Relaxed structures from a DFT study of these cases:
- RuO4 adsorbed on a full inhibitor layer of methanesulfonic acid (bound by MeSO3H → CH3SO3* + ½ H2; 5.7 per nm²) on bare Ru(0001)
- the reaction [CH2O3S]H* + RuO4 → [CH2O3S]ORuO2(OH)* at a full inhibitor layer of methanesulfonic acid (bound by MeSO3H → CH3SO3* + ½ H2; 5.7 per nm²) on bare Ru(0001)
- the reaction RuO4 → RuO3* + O* at a full inhibitor layer of methanesulfonic acid (bound by MeSO3H → CH3SO3* + ½ H2; 5.7 per nm²) on bare Ru(0001)
- RuO4 adsorbed on a full inhibitor layer of methanesulfonic acid (bound by MeSO3H → CH3SO3* + ½ H2; 5.7 per nm²), less one molecule per cell, on bare Ru(0001)
- the reaction RuO4 → RuO3* + O* at a full inhibitor layer of methanesulfonic acid (bound by MeSO3H → CH3SO3* + ½ H2; 5.7 per nm²), less one molecule per cell, on bare Ru(0001)

They can include metastable forms and reference structures, such as a clean host or a free molecule. Learned potentials proposed many of the starting structures, and made any amorphous part.

A slab (C9H27O31Ru101S9), relaxed in r2SCAN+rVV10 with the first 50 atoms held:
177
Lattice="13.485 0 0 -6.7425 11.6784 0 0 0 27.5" pbc="T T F"
Ru 0 1.557 6
Ru 2.697 1.557 6
Ru 5.394 1.557 6
Ru 8.091 1.557 6
Ru 10.788 1.557 6
Ru -1.349 3.893 6
Ru 1.348 3.893 6
Ru 4.045 3.893 6
Ru 6.742 3.893 6
Ru 9.439 3.893 6
Ru -2.697 6.229 6
Ru 0 6.229 6
Ru 2.697 6.229 6
Ru 5.394 6.229 6
Ru 8.091 6.229 6
Ru -4.046 8.564 6
Ru -1.349 8.564 6
Ru 1.348 8.564 6
Ru 4.045 8.564 6
Ru 6.742 8.564 6
Ru -5.394 10.9 6
Ru -2.697 10.9 6
Ru 0 10.9 6
Ru 2.697 10.9 6
Ru 5.394 10.9 6
Ru 1.348 0.779 8.126
Ru 4.045 0.779 8.126
Ru 6.742 0.779 8.126
Ru 9.439 0.779 8.126
Ru 12.136 0.779 8.126
Ru 0 3.114 8.126
Ru 2.697 3.114 8.126
Ru 5.394 3.114 8.126
Ru 8.091 3.114 8.126
Ru 10.788 3.114 8.126
Ru -1.349 5.45 8.126
Ru 1.348 5.45 8.126
Ru 4.045 5.45 8.126
Ru 6.742 5.45 8.126
Ru 9.439 5.45 8.126
Ru -2.697 7.786 8.126
Ru 0 7.786 8.126
Ru 2.697 7.786 8.126
Ru 5.394 7.786 8.126
Ru 8.091 7.786 8.126
Ru -4.046 10.121 8.126
Ru -1.349 10.121 8.126
Ru 1.348 10.121 8.126
Ru 4.045 10.121 8.126
Ru 6.742 10.121 8.126
Ru -1.371 3.896 10.237
Ru 1.37 3.893 10.238
Ru 9.438 3.895 10.235
Ru -0.001 6.226 10.249
Ru -2.693 10.898 10.247
Ru -0.005 10.895 10.242
Ru -0.004 1.548 10.257
Ru 2.697 1.549 10.276
Ru 5.392 1.556 10.255
Ru 8.102 1.552 10.262
Ru 10.803 1.557 10.286
Ru 4.052 3.894 10.256
Ru 6.744 3.892 10.255
Ru -2.699 6.229 10.253
Ru 2.704 6.228 10.255
Ru 5.394 6.229 10.257
Ru 8.094 6.228 10.254
Ru -4.047 8.566 10.258
Ru -1.351 8.565 10.25
Ru 1.351 8.56 10.253
Ru 4.049 8.568 10.262
Ru 6.739 8.556 10.256
Ru -5.395 10.912 10.277
Ru 2.703 10.901 10.26
Ru 5.393 10.915 10.28
Ru 4.066 0.757 12.294
Ru 6.736 0.765 12.276
Ru 9.44 0.763 12.323
Ru 2.733 3.12 12.302
Ru 5.408 3.11 12.292
Ru 8.108 3.112 12.277
Ru 0.006 3.292 12.252
Ru -1.346 5.436 12.299
Ru 1.354 5.433 12.28
Ru 4.046 5.437 12.291
Ru 6.755 5.449 12.287
Ru 9.441 5.442 12.289
Ru -2.69 7.796 12.288
Ru -0.007 7.789 12.281
Ru 2.692 7.778 12.294
Ru 5.387 7.788 12.291
Ru 8.096 7.777 12.291
Ru -4.029 10.115 12.291
Ru -1.346 10.113 12.266
Ru 1.317 10.113 12.269
Ru 4.038 10.107 12.312
Ru 6.74 10.081 12.291
Ru 1.429 0.737 12.39
Ru 12.062 0.729 12.437
Ru 10.773 3.098 12.364
O 0.032 1.765 13.295
O 10.879 2.992 14.236
O 4.081 0.826 14.427
O 6.75 0.915 14.396
O 8.026 3.023 14.398
O 1.311 5.523 14.399
O 9.541 5.522 14.43
O 6.651 5.564 14.445
O -2.667 7.623 14.42
O 5.333 7.637 14.449
O 0.09 7.671 14.417
O -4.109 9.966 14.42
O 3.774 10.042 14.448
O 6.903 10.049 14.4
O 1.322 10.153 14.375
O 11.908 0.551 14.469
O 2.739 2.895 14.46
O 5.583 3.058 14.466
O -1.495 5.474 14.472
O 4.197 5.459 14.451
O 2.526 7.643 14.493
O 8.077 7.909 14.476
O 9.362 0.53 14.584
O 1.677 0.692 14.66
S 2.866 1.498 14.943
S 6.806 2.319 14.852
S -2.712 6.213 14.866
S 5.395 6.219 14.85
S 1.287 6.929 14.86
S -5.369 9.336 14.861
S 2.565 10.761 14.902
Ru 11.661 1.958 15.535
O -0.406 2.748 16.026
C 6.894 2.271 16.594
C 5.4 6.22 16.609
C -2.751 6.262 16.614
C 1.185 6.828 16.604
C -5.41 9.45 16.602
C 2.463 10.556 16.629
C 3.04 1.57 16.683
H 0.445 6.057 16.814
H 2.489 9.48 16.799
H -5.564 10.503 16.833
H 7.892 1.92 16.852
H 3.83 2.285 16.904
O 10.264 2.634 16.909
H 5.209 5.203 16.943
H -3.741 6.619 16.895
H 6.379 6.562 16.939
H 4.617 6.898 16.944
H 3.308 0.569 17.036
H 6.154 1.559 16.959
H 6.755 3.286 16.961
H -2.596 5.243 16.966
H 2.16 6.522 16.979
H -1.99 6.969 16.958
H 0.837 7.784 17.002
H 7.23 8.861 16.951
H -4.449 9.135 17.008
H 1.502 10.962 16.963
H 2.082 1.908 17.078
H 3.321 11.038 17.092
O -0.623 11.154 17.415
O 11.604 0.829 17.74
O -0.877 8.739 17.733
O -2.827 10.211 17.88
S -1.38 10.078 18.053
S 10.672 1.877 18.175
H -1.049 3.391 18.486
O 9.533 1.471 18.944
C 11.607 3.054 19.106
H 10.948 3.875 19.378
C -1.091 10.277 19.803
H 11.973 2.549 19.998
H -0.021 10.205 19.988
H -1.458 11.256 20.105
H -1.624 9.492 20.337

A slab (C9H27O31Ru101S9), relaxed in r2SCAN+rVV10 with the first 50 atoms held:
177
Lattice="13.485 0 0 -6.7425 11.6784 0 0 0 27.5" pbc="T T F"
Ru 0 1.557 6
Ru 2.697 1.557 6
Ru 5.394 1.557 6
Ru 8.091 1.557 6
Ru 10.788 1.557 6
Ru -1.349 3.893 6
Ru 1.348 3.893 6
Ru 4.045 3.893 6
Ru 6.742 3.893 6
Ru 9.439 3.893 6
Ru -2.697 6.229 6
Ru 0 6.229 6
Ru 2.697 6.229 6
Ru 5.394 6.229 6
Ru 8.091 6.229 6
Ru -4.046 8.564 6
Ru -1.349 8.564 6
Ru 1.348 8.564 6
Ru 4.045 8.564 6
Ru 6.742 8.564 6
Ru -5.394 10.9 6
Ru -2.697 10.9 6
Ru 0 10.9 6
Ru 2.697 10.9 6
Ru 5.394 10.9 6
Ru 1.348 0.779 8.126
Ru 4.045 0.779 8.126
Ru 6.742 0.779 8.126
Ru 9.439 0.779 8.126
Ru 12.136 0.779 8.126
Ru 0 3.114 8.126
Ru 2.697 3.114 8.126
Ru 5.394 3.114 8.126
Ru 8.091 3.114 8.126
Ru 10.788 3.114 8.126
Ru -1.349 5.45 8.126
Ru 1.348 5.45 8.126
Ru 4.045 5.45 8.126
Ru 6.742 5.45 8.126
Ru 9.439 5.45 8.126
Ru -2.697 7.786 8.126
Ru 0 7.786 8.126
Ru 2.697 7.786 8.126
Ru 5.394 7.786 8.126
Ru 8.091 7.786 8.126
Ru -4.046 10.121 8.126
Ru -1.349 10.121 8.126
Ru 1.348 10.121 8.126
Ru 4.045 10.121 8.126
Ru 6.742 10.121 8.126
Ru 6.744 3.893 10.248
Ru 9.445 3.897 10.244
Ru 8.094 6.228 10.247
Ru -5.393 10.904 10.25
Ru 5.389 10.9 10.244
Ru 0.002 1.557 10.254
Ru 2.7 1.558 10.256
Ru 5.395 1.553 10.254
Ru 8.095 1.552 10.254
Ru 10.785 1.556 10.256
Ru -1.346 3.898 10.259
Ru 1.353 3.89 10.254
Ru 4.043 3.892 10.257
Ru -2.691 6.235 10.261
Ru -0.001 6.229 10.265
Ru 2.7 6.225 10.258
Ru 5.392 6.227 10.252
Ru -4.038 8.561 10.26
Ru -1.348 8.578 10.286
Ru 1.346 8.566 10.267
Ru 4.046 8.564 10.251
Ru 6.74 8.56 10.25
Ru -2.681 10.891 10.272
Ru -0.011 10.887 10.28
Ru 2.691 10.897 10.26
Ru 1.345 0.78 12.282
Ru 4.05 0.776 12.277
Ru 6.747 0.784 12.284
Ru 9.445 0.779 12.29
Ru 12.145 0.774 12.278
Ru 0.002 3.12 12.283
Ru 2.7 3.119 12.3
Ru 5.4 3.115 12.281
Ru 8.106 3.122 12.264
Ru 10.784 3.11 12.28
Ru -1.344 5.446 12.299
Ru 1.356 5.432 12.281
Ru 4.052 5.436 12.293
Ru 9.435 5.449 12.277
Ru 6.755 5.452 12.27
Ru -2.693 7.792 12.306
Ru 0.007 7.784 12.304
Ru 2.708 7.779 12.281
Ru 5.388 7.787 12.284
Ru 8.088 7.781 12.28
Ru -4.054 10.118 12.276
Ru 1.343 10.116 12.303
Ru 4.053 10.114 12.28
Ru 6.728 10.125 12.259
Ru -1.356 10.129 12.397
O 3.907 0.839 14.373
O 1.46 0.867 14.429
O 12.199 0.919 14.435
O 6.813 0.975 14.404
O 10.885 2.992 14.438
O -0.147 3.092 14.443
O 5.57 3.069 14.437
O 8.031 3.094 14.376
O 1.402 5.511 14.432
O 9.52 5.514 14.415
O 6.685 5.564 14.398
O 5.355 7.629 14.441
O 2.626 7.652 14.447
O -4.262 10.063 14.386
O 6.774 10.06 14.368
O 3.962 10.162 14.433
O 9.493 0.62 14.478
O 2.706 2.97 14.478
O -1.508 5.487 14.494
O 4.237 5.452 14.463
O -2.692 7.622 14.478
O 0.186 7.646 14.475
O 8.037 7.945 14.455
O 1.503 10.195 14.468
O -1.416 10.172 14.599
S -1.345 2.333 14.849
S 6.814 2.382 14.834
S 8.003 9.374 14.825
S 2.705 1.542 14.863
S -2.742 6.204 14.866
S 5.437 6.213 14.853
S 1.413 6.928 14.861
S 2.748 10.877 14.862
H 1.302 4.351 16.144
S -1.577 10.378 16.062
H 0.505 9.43 16.405
H -0.798 8.23 16.539
O -1.122 11.668 16.546
C 2.767 1.391 16.595
C 12.124 2.324 16.606
C 6.907 2.489 16.582
C -2.848 6.154 16.621
C 5.557 6.209 16.6
C 7.867 9.44 16.572
O -2.884 10.004 16.582
C 2.787 10.84 16.62
C 1.469 6.851 16.668
H 2.919 0.331 16.802
H 7.114 3.535 16.799
H 6.566 6.54 16.839
H 6.909 8.98 16.81
C -0.478 9.228 16.811
H -0.599 1.624 16.942
H 7.729 1.855 16.904
H 3.619 1.966 16.948
H 11.129 2.014 16.919
H 10.465 5.118 16.903
H -3.688 6.781 16.912
H 2.876 9.799 16.927
H -5.611 10.489 16.857
H 3.665 11.398 16.941
H 1.847 1.808 16.997
H 5.973 2.15 17.016
H -1.112 3.323 16.955
O 1.22 3.979 17.043
H 5.373 5.193 16.951
H 0.55 6.327 16.954
H 4.795 6.874 16.997
H 1.418 7.885 17.011
H -4.767 8.936 17.017
H 1.864 11.282 16.992
O 2.634 6.272 17.113
H -1.925 6.533 17.053
H -0.521 9.389 17.888
O 4.002 3.803 18.108
Ru 2.54 4.691 18.22
O 1.888 5.188 19.704

A slab (C9H27O31Ru101S9, net moment 0.8 μB), relaxed in r2SCAN+rVV10 with the first 50 atoms held:
177
Lattice="13.485 0 0 -6.7425 11.6784 0 0 0 27.5" pbc="T T F"
Ru 0 1.557 6
Ru 2.697 1.557 6
Ru 5.394 1.557 6
Ru 8.091 1.557 6
Ru 10.788 1.557 6
Ru -1.349 3.893 6
Ru 1.348 3.893 6
Ru 4.045 3.893 6
Ru 6.742 3.893 6
Ru 9.439 3.893 6
Ru -2.697 6.229 6
Ru 0 6.229 6
Ru 2.697 6.229 6
Ru 5.394 6.229 6
Ru 8.091 6.229 6
Ru -4.046 8.564 6
Ru -1.349 8.564 6
Ru 1.348 8.564 6
Ru 4.045 8.564 6
Ru 6.742 8.564 6
Ru -5.394 10.9 6
Ru -2.697 10.9 6
Ru 0 10.9 6
Ru 2.697 10.9 6
Ru 5.394 10.9 6
Ru 1.348 0.779 8.126
Ru 4.045 0.779 8.126
Ru 6.742 0.779 8.126
Ru 9.439 0.779 8.126
Ru 12.136 0.779 8.126
Ru 0 3.114 8.126
Ru 2.697 3.114 8.126
Ru 5.394 3.114 8.126
Ru 8.091 3.114 8.126
Ru 10.788 3.114 8.126
Ru -1.349 5.45 8.126
Ru 1.348 5.45 8.126
Ru 4.045 5.45 8.126
Ru 6.742 5.45 8.126
Ru 9.439 5.45 8.126
Ru -2.697 7.786 8.126
Ru 0 7.786 8.126
Ru 2.697 7.786 8.126
Ru 5.394 7.786 8.126
Ru 8.091 7.786 8.126
Ru -4.046 10.121 8.126
Ru -1.349 10.121 8.126
Ru 1.348 10.121 8.126
Ru 4.045 10.121 8.126
Ru 6.742 10.121 8.126
Ru 6.744 3.893 10.248
Ru 9.444 3.897 10.245
Ru 8.094 6.227 10.247
Ru -5.393 10.903 10.25
Ru 5.388 10.9 10.244
Ru 0.001 1.557 10.253
Ru 2.7 1.558 10.256
Ru 5.395 1.553 10.254
Ru 8.095 1.552 10.254
Ru 10.785 1.556 10.256
Ru -1.347 3.898 10.258
Ru 1.353 3.89 10.253
Ru 4.043 3.892 10.256
Ru -2.691 6.235 10.261
Ru -0.001 6.229 10.264
Ru 2.7 6.225 10.257
Ru 5.392 6.227 10.252
Ru -4.038 8.561 10.26
Ru -1.348 8.578 10.285
Ru 1.346 8.567 10.266
Ru 4.046 8.564 10.251
Ru 6.74 8.56 10.25
Ru -2.681 10.891 10.272
Ru -0.011 10.887 10.28
Ru 2.691 10.897 10.26
Ru 1.345 0.78 12.282
Ru 4.05 0.776 12.277
Ru 6.747 0.784 12.284
Ru 9.445 0.78 12.29
Ru 12.145 0.775 12.278
Ru 0.001 3.12 12.281
Ru 2.7 3.118 12.299
Ru 5.4 3.115 12.28
Ru 8.106 3.122 12.265
Ru 10.784 3.11 12.281
Ru -1.345 5.446 12.298
Ru 1.356 5.433 12.28
Ru 4.052 5.436 12.292
Ru 9.435 5.449 12.277
Ru 6.755 5.452 12.271
Ru -2.693 7.792 12.306
Ru 0.007 7.784 12.303
Ru 2.707 7.779 12.281
Ru 5.388 7.786 12.284
Ru 8.088 7.781 12.28
Ru -4.055 10.118 12.276
Ru 1.343 10.117 12.303
Ru 4.053 10.114 12.28
Ru 6.727 10.124 12.26
Ru -1.356 10.129 12.398
O 3.908 0.84 14.37
O 1.462 0.868 14.426
O 12.2 0.92 14.434
O 6.813 0.977 14.402
O 10.888 2.993 14.438
O -0.146 3.092 14.433
O 5.568 3.07 14.431
O 8.029 3.096 14.376
O 1.399 5.513 14.426
O 9.521 5.512 14.414
O 6.682 5.563 14.398
O 5.354 7.628 14.437
O 2.623 7.653 14.44
O -4.263 10.063 14.384
O 6.774 10.06 14.367
O 3.962 10.163 14.432
O 9.493 0.621 14.474
O 2.708 2.971 14.47
O -1.507 5.487 14.489
O 4.235 5.452 14.454
O -2.692 7.621 14.477
O 0.184 7.648 14.467
O 8.037 7.945 14.452
O 1.502 10.196 14.465
O -1.413 10.169 14.59
S -1.341 2.335 14.848
S 6.812 2.384 14.834
S 8.003 9.373 14.825
S 2.706 1.545 14.862
S -2.741 6.202 14.866
S 5.433 6.212 14.854
S 1.41 6.928 14.863
S 2.747 10.878 14.862
H 1.317 4.351 16.141
S -1.574 10.375 16.056
H 0.507 9.423 16.397
H -0.797 8.225 16.532
O -1.115 11.663 16.537
C 2.768 1.399 16.593
C -1.346 2.332 16.604
C 6.898 2.493 16.581
C -2.844 6.149 16.62
C 5.545 6.206 16.6
C 7.87 9.437 16.571
O -2.881 10.003 16.573
C 2.783 10.845 16.619
C 1.48 6.849 16.676
H 2.931 0.341 16.802
H 7.088 3.543 16.798
H 6.558 6.52 16.844
H 6.913 8.975 16.811
C -0.477 9.223 16.803
H -0.594 1.62 16.938
H 7.728 1.871 16.907
H 3.61 1.99 16.948
H 11.141 2.042 16.928
H -1.071 3.327 16.947
H 10.485 5.109 16.901
H -3.693 6.762 16.914
H 2.873 9.805 16.928
H -5.609 10.487 16.857
H 3.658 11.406 16.941
H 1.843 1.809 16.991
H 5.967 2.144 17.012
O 1.227 3.976 17.036
H 5.338 5.193 16.953
H 0.559 6.327 16.964
H 4.79 6.883 16.991
H 1.431 7.885 17.013
H -4.762 8.935 17.014
H 1.857 11.285 16.987
O 2.643 6.262 17.096
H -1.925 6.539 17.052
H -0.519 9.385 17.879
O 4.041 3.8 18.095
Ru 2.563 4.674 18.218
O 1.943 5.179 19.717

A slab (C8H24O28Ru101S8), relaxed in r2SCAN+rVV10 with the first 50 atoms held:
169
Lattice="13.485 0 0 -6.7425 11.6784 0 0 0 27.5" pbc="T T F"
Ru 0 1.557 6
Ru 2.697 1.557 6
Ru 5.394 1.557 6
Ru 8.091 1.557 6
Ru 10.788 1.557 6
Ru -1.349 3.893 6
Ru 1.348 3.893 6
Ru 4.045 3.893 6
Ru 6.742 3.893 6
Ru 9.439 3.893 6
Ru -2.697 6.229 6
Ru 0 6.229 6
Ru 2.697 6.229 6
Ru 5.394 6.229 6
Ru 8.091 6.229 6
Ru -4.046 8.564 6
Ru -1.349 8.564 6
Ru 1.348 8.564 6
Ru 4.045 8.564 6
Ru 6.742 8.564 6
Ru -5.394 10.9 6
Ru -2.697 10.9 6
Ru 0 10.9 6
Ru 2.697 10.9 6
Ru 5.394 10.9 6
Ru 1.348 0.779 8.126
Ru 4.045 0.779 8.126
Ru 6.742 0.779 8.126
Ru 9.439 0.779 8.126
Ru 12.136 0.779 8.126
Ru 0 3.114 8.126
Ru 2.697 3.114 8.126
Ru 5.394 3.114 8.126
Ru 8.091 3.114 8.126
Ru 10.788 3.114 8.126
Ru -1.349 5.45 8.126
Ru 1.348 5.45 8.126
Ru 4.045 5.45 8.126
Ru 6.742 5.45 8.126
Ru 9.439 5.45 8.126
Ru -2.697 7.786 8.126
Ru 0 7.786 8.126
Ru 2.697 7.786 8.126
Ru 5.394 7.786 8.126
Ru 8.091 7.786 8.126
Ru -4.046 10.121 8.126
Ru -1.349 10.121 8.126
Ru 1.348 10.121 8.126
Ru 4.045 10.121 8.126
Ru 6.742 10.121 8.126
Ru 1.351 3.89 10.247
Ru 9.442 3.895 10.247
Ru 5.393 10.899 10.247
Ru 5.393 1.548 10.262
Ru 0.004 1.555 10.259
Ru 2.7 1.553 10.26
Ru 8.095 1.552 10.259
Ru 10.786 1.555 10.259
Ru -1.348 3.895 10.259
Ru 4.046 3.892 10.252
Ru 6.745 3.894 10.254
Ru -2.694 6.232 10.26
Ru -0.003 6.227 10.258
Ru 2.7 6.226 10.254
Ru 5.395 6.228 10.255
Ru 8.092 6.227 10.252
Ru -4.036 8.567 10.263
Ru -1.351 8.579 10.265
Ru 1.343 8.57 10.262
Ru 4.047 8.563 10.251
Ru 6.741 8.563 10.254
Ru -5.392 10.904 10.258
Ru -2.681 10.894 10.265
Ru -0.011 10.887 10.265
Ru 2.694 10.899 10.259
Ru 1.35 0.78 12.298
Ru 4.052 0.776 12.296
Ru 6.743 0.777 12.284
Ru 9.445 0.776 12.298
Ru 12.146 0.771 12.281
Ru 0.004 3.122 12.281
Ru 2.702 3.121 12.277
Ru 5.399 3.118 12.283
Ru 8.104 3.116 12.271
Ru 10.781 3.11 12.281
Ru -1.348 5.446 12.298
Ru 1.349 5.438 12.27
Ru 4.047 5.438 12.284
Ru 9.433 5.447 12.277
Ru 6.754 5.453 12.283
Ru -2.697 7.789 12.296
Ru 0.003 7.784 12.285
Ru 2.703 7.78 12.283
Ru 5.388 7.791 12.284
Ru 8.088 7.782 12.283
Ru -4.044 10.12 12.284
Ru 1.348 10.116 12.296
Ru 4.053 10.113 12.277
Ru 6.737 10.127 12.271
Ru -1.344 10.119 12.473
O 6.763 0.952 14.429
O 2.72 3.02 14.415
O 8.026 3.061 14.402
O 1.343 5.532 14.402
O 9.513 5.51 14.415
O 0.147 7.68 14.43
O -4.202 10.047 14.43
O -1.344 10.118 14.388
O 3.961 10.148 14.415
O 6.825 10.084 14.403
O 9.481 0.596 14.507
O 1.489 0.898 14.508
O 3.931 0.876 14.466
O 12.202 0.915 14.45
O 10.881 2.989 14.451
O -0.148 3.096 14.451
O 5.568 3.077 14.469
O -1.519 5.505 14.507
O 4.202 5.462 14.46
O 6.658 5.573 14.461
O -2.721 7.631 14.466
O 5.334 7.644 14.46
O 2.585 7.653 14.47
O 8.041 7.948 14.469
O 1.497 10.171 14.466
S -1.345 2.333 14.842
S 6.803 2.362 14.842
S 5.398 6.226 14.85
S 1.349 6.94 14.843
S 8.042 9.375 14.843
S 2.723 1.616 14.87
S -2.758 6.215 14.869
S 2.743 10.847 14.87
Ru -1.344 10.119 16.17
C 2.772 1.726 16.621
C -1.345 2.333 16.605
C 6.893 2.415 16.595
C -2.877 6.202 16.621
C 5.396 6.226 16.614
C 1.349 6.833 16.596
C 7.952 9.427 16.595
C 2.812 10.75 16.621
O -0.929 8.567 16.804
O -2.896 10.537 16.803
O -0.207 11.255 16.802
H -0.549 1.67 16.938
H 7.807 1.903 16.886
H 11.168 1.975 16.938
H 1.84 2.183 16.948
H 3.614 2.372 16.867
H -1.169 3.354 16.939
H 6.931 3.468 16.869
H -2.807 5.167 16.949
H 5.219 5.205 16.947
H 0.448 6.298 16.885
H 2.242 6.273 16.868
H 6.368 6.583 16.949
H 9.628 6.608 16.866
H 4.6 6.889 16.947
H 7.021 8.932 16.87
H 2.953 9.699 16.867
H -5.547 10.474 16.886
H 3.672 11.331 16.95
H 2.93 0.721 17.015
H 6.038 1.891 17.012
H -2.085 6.841 17.015
H 1.324 7.836 17.014
H -4.651 8.949 17.012
H 1.862 11.114 17.014

A slab (C8H24O28Ru101S8), relaxed in r2SCAN+rVV10 with the first 50 atoms held:
169
Lattice="13.485 0 0 -6.7425 11.6784 0 0 0 27.5" pbc="T T F"
Ru 0 1.557 6
Ru 2.697 1.557 6
Ru 5.394 1.557 6
Ru 8.091 1.557 6
Ru 10.788 1.557 6
Ru -1.349 3.893 6
Ru 1.348 3.893 6
Ru 4.045 3.893 6
Ru 6.742 3.893 6
Ru 9.439 3.893 6
Ru -2.697 6.229 6
Ru 0 6.229 6
Ru 2.697 6.229 6
Ru 5.394 6.229 6
Ru 8.091 6.229 6
Ru -4.046 8.564 6
Ru -1.349 8.564 6
Ru 1.348 8.564 6
Ru 4.045 8.564 6
Ru 6.742 8.564 6
Ru -5.394 10.9 6
Ru -2.697 10.9 6
Ru 0 10.9 6
Ru 2.697 10.9 6
Ru 5.394 10.9 6
Ru 1.348 0.779 8.126
Ru 4.045 0.779 8.126
Ru 6.742 0.779 8.126
Ru 9.439 0.779 8.126
Ru 12.136 0.779 8.126
Ru 0 3.114 8.126
Ru 2.697 3.114 8.126
Ru 5.394 3.114 8.126
Ru 8.091 3.114 8.126
Ru 10.788 3.114 8.126
Ru -1.349 5.45 8.126
Ru 1.348 5.45 8.126
Ru 4.045 5.45 8.126
Ru 6.742 5.45 8.126
Ru 9.439 5.45 8.126
Ru -2.697 7.786 8.126
Ru 0 7.786 8.126
Ru 2.697 7.786 8.126
Ru 5.394 7.786 8.126
Ru 8.091 7.786 8.126
Ru -4.046 10.121 8.126
Ru -1.349 10.121 8.126
Ru 1.348 10.121 8.126
Ru 4.045 10.121 8.126
Ru 6.742 10.121 8.126
Ru 1.351 3.889 10.247
Ru 9.442 3.895 10.247
Ru 5.392 10.899 10.247
Ru 5.393 1.548 10.262
Ru 0.004 1.555 10.259
Ru 2.7 1.553 10.26
Ru 8.095 1.552 10.259
Ru 10.785 1.555 10.259
Ru -1.347 3.896 10.259
Ru 4.046 3.892 10.252
Ru 6.745 3.895 10.254
Ru -2.694 6.232 10.26
Ru -0.004 6.226 10.258
Ru 2.7 6.226 10.254
Ru 5.395 6.228 10.254
Ru 8.092 6.227 10.251
Ru -4.036 8.566 10.263
Ru -1.351 8.58 10.268
Ru 1.343 8.57 10.263
Ru 4.047 8.563 10.251
Ru 6.741 8.563 10.254
Ru -5.392 10.904 10.258
Ru -2.681 10.894 10.268
Ru -0.011 10.888 10.268
Ru 2.694 10.899 10.259
Ru 1.349 0.78 12.299
Ru 4.052 0.776 12.296
Ru 6.744 0.779 12.285
Ru 9.445 0.777 12.299
Ru 12.146 0.771 12.281
Ru 0.003 3.122 12.281
Ru 2.702 3.121 12.277
Ru 5.399 3.118 12.284
Ru 8.104 3.117 12.27
Ru 10.781 3.11 12.281
Ru -1.348 5.446 12.298
Ru 1.349 5.438 12.27
Ru 4.047 5.438 12.284
Ru 9.433 5.448 12.277
Ru 6.754 5.453 12.283
Ru -2.697 7.789 12.297
Ru 0.004 7.783 12.285
Ru 2.703 7.78 12.283
Ru 5.388 7.791 12.284
Ru 8.088 7.783 12.283
Ru -4.046 10.121 12.285
Ru 1.348 10.116 12.297
Ru 4.052 10.113 12.277
Ru 6.736 10.127 12.27
Ru -1.345 10.119 12.477
O 6.767 0.955 14.43
O 2.723 3.019 14.416
O 8.029 3.065 14.4
O 1.345 5.529 14.4
O 9.513 5.513 14.416
O 0.149 7.676 14.43
O -4.207 10.048 14.43
O -1.344 10.119 14.391
O 3.957 10.147 14.416
O 6.82 10.085 14.4
O 9.481 0.596 14.509
O 1.489 0.899 14.509
O 3.932 0.873 14.465
O 12.202 0.916 14.45
O 10.881 2.989 14.451
O -0.148 3.096 14.45
O 5.57 3.078 14.472
O -1.519 5.506 14.509
O 4.203 5.461 14.46
O 6.658 5.574 14.46
O -2.719 7.634 14.465
O 5.333 7.644 14.46
O 2.586 7.651 14.472
O 8.038 7.949 14.472
O 1.495 10.171 14.465
S -1.345 2.334 14.842
S 6.807 2.366 14.843
S 5.398 6.226 14.849
S 1.35 6.936 14.843
S 8.037 9.376 14.843
S 2.725 1.615 14.87
S -2.757 6.218 14.87
S 2.74 10.847 14.87
Ru -1.344 10.119 16.172
C 2.778 1.72 16.622
C -1.344 2.333 16.605
C 6.905 2.421 16.595
C -2.876 6.21 16.621
C 5.398 6.227 16.613
C 1.349 6.823 16.595
C 7.939 9.434 16.595
C 2.806 10.748 16.622
O -0.912 8.568 16.8
O -2.904 10.519 16.8
O -0.218 11.269 16.801
H -0.541 1.68 16.937
H 7.82 1.909 16.882
H 11.173 1.964 16.938
H 3.632 2.349 16.868
H -1.18 3.356 16.938
H 6.946 3.475 16.867
H 5.233 5.204 16.947
H 0.447 6.289 16.883
H 2.24 6.259 16.867
H 6.365 6.596 16.947
H 9.637 6.635 16.867
H 4.594 6.88 16.947
H 7.006 8.943 16.867
H 2.924 9.694 16.868
H -5.559 10.483 16.882
H 2.918 0.712 17.013
H 6.051 1.898 17.017
H 1.855 2.194 16.951
H -2.824 5.175 16.951
H -2.073 6.836 17.014
H 1.326 7.824 17.018
H -4.667 8.956 17.018
H 1.862 11.131 17.013
H 3.676 11.311 16.951
